Relaxed structures: P63/mmc Hf(0001) on P63mc AlN(0001)A

4 cells of Hf(0001) on 4 of AlN(0001)A, with [1-210] along [11-20]; the film is strained by −2.5% and −2.5% in the plane and +1.0% along its normal. The learned potential PET-MAD placed the film on the substrate, for up to three pairs of terminations. DFT then relaxed up to 6 Å on each side of the interface, with the rest of the substrate held and the rest of the film rigid, and the same atoms of each slab alone.

The interface (Al36Hf20N36), relaxed in r2SCAN+rVV10:
92
Lattice="6.2031 0 0 -3.1016 5.3721 0 0 0 48" pbc="T T F"
N 1.55 0.866 7.394
N -0.026 3.592 7.394
N 3.122 3.594 7.391
Al -1.552 4.475 7.841
Al 0.213 1.912 7.927
Al 2.885 1.915 7.926
Al 1.548 4.227 7.926
N -0.023 1.776 9.782
N 3.123 1.777 9.78
N -1.551 4.476 9.809
N 1.55 4.501 9.78
Al 1.55 0.866 10.356
Al 4.651 0.894 10.381
Al -0.026 3.595 10.355
Al 3.126 3.595 10.356
N 1.551 0.895 12.252
N 4.652 0.895 12.252
N 0 3.581 12.252
N 3.102 3.581 12.252
Al 0 1.791 12.841
Al 3.102 1.791 12.841
Al -1.551 4.477 12.841
Al 1.551 4.477 12.841
N 0 1.791 14.738
N 3.102 1.791 14.738
N -1.551 4.477 14.738
N 1.551 4.477 14.738
Al 1.551 0.895 15.327
Al 4.652 0.895 15.327
Al 0 3.581 15.327
Al 3.102 3.581 15.327
N 1.551 0.895 17.224
N 4.652 0.895 17.224
N 0 3.581 17.224
N 3.102 3.581 17.224
Al 0 1.791 17.813
Al 3.102 1.791 17.813
Al -1.551 4.477 17.813
Al 1.551 4.477 17.813
N 0 1.791 19.71
N 3.102 1.791 19.71
N -1.551 4.477 19.71
N 1.551 4.477 19.71
Al 1.551 0.895 20.299
Al 4.652 0.895 20.299
Al 0 3.581 20.299
Al 3.102 3.581 20.299
N 1.551 0.895 22.196
N 4.652 0.895 22.196
N 0 3.581 22.196
N 3.102 3.581 22.196
Al 0 1.791 22.785
Al 3.102 1.791 22.785
Al -1.551 4.477 22.785
Al 1.551 4.477 22.785
N 0 1.79 24.7
N 3.101 1.794 24.683
N -1.554 4.475 24.683
N 1.554 4.475 24.682
Al 1.562 0.889 25.267
Al 4.642 0.889 25.265
Al 0 3.594 25.265
Al 3.101 3.581 25.284
N 1.563 0.888 27.169
N 4.641 0.888 27.165
N 0 3.595 27.165
N 3.101 3.581 27.195
Al -0.001 1.791 27.641
Al 3.104 1.785 27.819
Al -1.545 4.478 27.819
Al 1.545 4.48 27.822
N -0.005 1.793 29.487
Hf 1.565 0.888 30.395
Hf 4.642 0.889 30.417
Hf 0.001 3.594 30.416
Hf 3.105 3.58 30.501
Hf 0.006 0.01 32.952
Hf 3.101 0 33.01
Hf -1.536 2.678 32.965
Hf 1.545 2.676 32.951
Hf 1.548 0.897 35.546
Hf 4.65 0.897 35.546
Hf -0.003 3.583 35.546
Hf 3.099 3.583 35.546
Hf 1.549 2.685 38.126
Hf 4.651 2.685 38.126
Hf -0.001 5.371 38.126
Hf 3.1 5.371 38.126
Hf 1.547 0.892 40.583
Hf 4.649 0.892 40.583
Hf -0.004 3.578 40.583
Hf 3.098 3.578 40.583

The strained slab of P63/mmc Hf(0001) alone (Hf20), relaxed in r2SCAN+rVV10:
20
Lattice="6.2031 0 0 -3.1016 5.3721 0 0 0 24" pbc="T T F"
Hf 1.546 0.897 6.982
Hf 4.646 0.899 6.984
Hf -0.007 3.585 6.984
Hf 3.098 3.584 6.982
Hf -1.544 2.678 9.379
Hf 1.557 2.678 9.377
Hf -3.095 5.364 9.378
Hf 0.007 5.364 9.38
Hf 1.558 0.89 11.999
Hf 4.659 0.89 11.999
Hf 0.007 3.576 11.999
Hf 3.109 3.576 11.999
Hf -1.543 2.678 14.578
Hf 1.559 2.678 14.578
Hf -3.094 5.364 14.578
Hf 0.008 5.364 14.578
Hf 1.557 0.885 17.035
Hf 4.658 0.885 17.035
Hf 0.006 3.571 17.035
Hf 3.107 3.571 17.035

The interface (Al36Hf20N36), relaxed in r2SCAN+rVV10:
92
Lattice="6.2031 0 0 -3.1016 5.3721 0 0 0 48" pbc="T T F"
Al -1.546 2.681 7.313
N 4.655 1.018 8.156
N -0.107 3.517 8.158
N 3.211 3.513 8.159
N 1.551 0.893 8.395
Al 1.553 4.474 8.559
Al 0.09 1.737 8.915
Al 3.015 1.736 8.915
Al -1.551 4.574 8.914
N 1.552 4.478 10.575
N -0.014 1.797 10.778
N 3.109 1.798 10.779
N -1.55 4.465 10.777
Al 1.548 0.896 11.331
Al 4.65 0.883 11.314
Al 0.013 3.588 11.313
Al 3.09 3.588 11.315
N 1.551 0.895 13.208
N 4.652 0.895 13.208
N 0 3.581 13.208
N 3.102 3.581 13.208
Al 0 1.791 13.797
Al 3.102 1.791 13.797
Al -1.551 4.477 13.797
Al 1.551 4.477 13.797
N 0 1.791 15.694
N 3.102 1.791 15.694
N -1.551 4.477 15.694
N 1.551 4.477 15.694
Al 1.551 0.895 16.283
Al 4.652 0.895 16.283
Al 0 3.581 16.283
Al 3.102 3.581 16.283
N 1.551 0.895 18.18
N 4.652 0.895 18.18
N 0 3.581 18.18
N 3.102 3.581 18.18
Al 0 1.791 18.768
Al 3.102 1.791 18.768
Al -1.551 4.477 18.768
Al 1.551 4.477 18.768
N 0 1.791 20.666
N 3.102 1.791 20.666
N -1.551 4.477 20.666
N 1.551 4.477 20.666
Al 1.551 0.895 21.254
Al 4.652 0.895 21.254
Al 0 3.581 21.254
Al 3.102 3.581 21.254
N 1.551 0.895 23.152
N 4.652 0.895 23.152
N 0 3.581 23.152
N 3.102 3.581 23.152
Al -0.018 1.801 23.738
Al 3.12 1.801 23.738
Al -1.551 4.456 23.738
Al 1.551 4.477 23.76
N -0.029 1.807 25.629
N 3.13 1.807 25.629
N -1.551 4.444 25.629
N 1.55 4.477 25.661
Al 1.55 0.895 26.027
Al 4.653 0.872 26.3
Al 0.021 3.593 26.3
Al 3.081 3.593 26.299
N 1.55 0.896 27.846
N 4.652 0.937 28.215
N -0.036 3.561 28.215
N 3.136 3.561 28.212
Al 0.08 1.744 28.467
Al 3.021 1.745 28.463
Al -1.552 4.569 28.464
Hf 4.648 0.844 30.448
Hf 0.043 3.611 30.448
Hf 3.05 3.611 30.444
Hf 1.557 0.892 30.873
Hf 4.65 2.687 33.116
Hf 1.556 2.709 33.21
Hf 0.031 5.354 33.217
Hf 3.084 5.356 33.21
Hf 1.548 0.897 35.736
Hf 4.65 0.897 35.736
Hf -0.002 3.583 35.736
Hf 3.099 3.583 35.736
Hf 1.549 2.685 38.315
Hf 4.651 2.685 38.315
Hf -0.001 5.371 38.315
Hf 3.1 5.371 38.315
Hf 1.547 0.891 40.772
Hf 4.649 0.891 40.772
Hf -0.004 3.577 40.772
Hf 3.098 3.577 40.772
